Relaxed surfaces of YSb3Se6 (Pm)

Miller indices refer to the conventional cell with roughly a = 7.2 Å, b = 4.1 Å, c = 10.1 Å, beta = 90.3°. A slab's termination, or an adsorbate's site, needn't be the most stable one. Unless it was free, the lattice is the bulk crystal's, which may come from another functional.

A (001) slab (6 Sb, 12 Se and 2 Y atoms), relaxed in r2SCAN with the first 8 atoms held:
20
Lattice="4.0453 0 0 0 7.1916 0 0 0 32.2611" pbc="T T F"
Sb 2.023 0.503 12.771
Sb 0 4.182 13.106
Se 0 6.521 14.404
Se 2.023 3.042 14.506
Se 2.023 0.713 17.755
Se 0 4.188 17.767
Sb 2.023 2.95 19.139
Y 0 6.659 19.326
Se 2.023 0.702 7.667
Se 0 4.18 7.677
Sb 2.023 2.946 9.034
Y 0 6.654 9.23
Se 0 1.688 11.033
Se 2.023 5.547 10.992
Se 0 1.695 21.129
Se 2.023 5.553 21.092
Sb 2.023 0.504 22.865
Sb 0 4.188 23.214
Se 0 6.531 24.497
Se 2.023 3.052 24.605
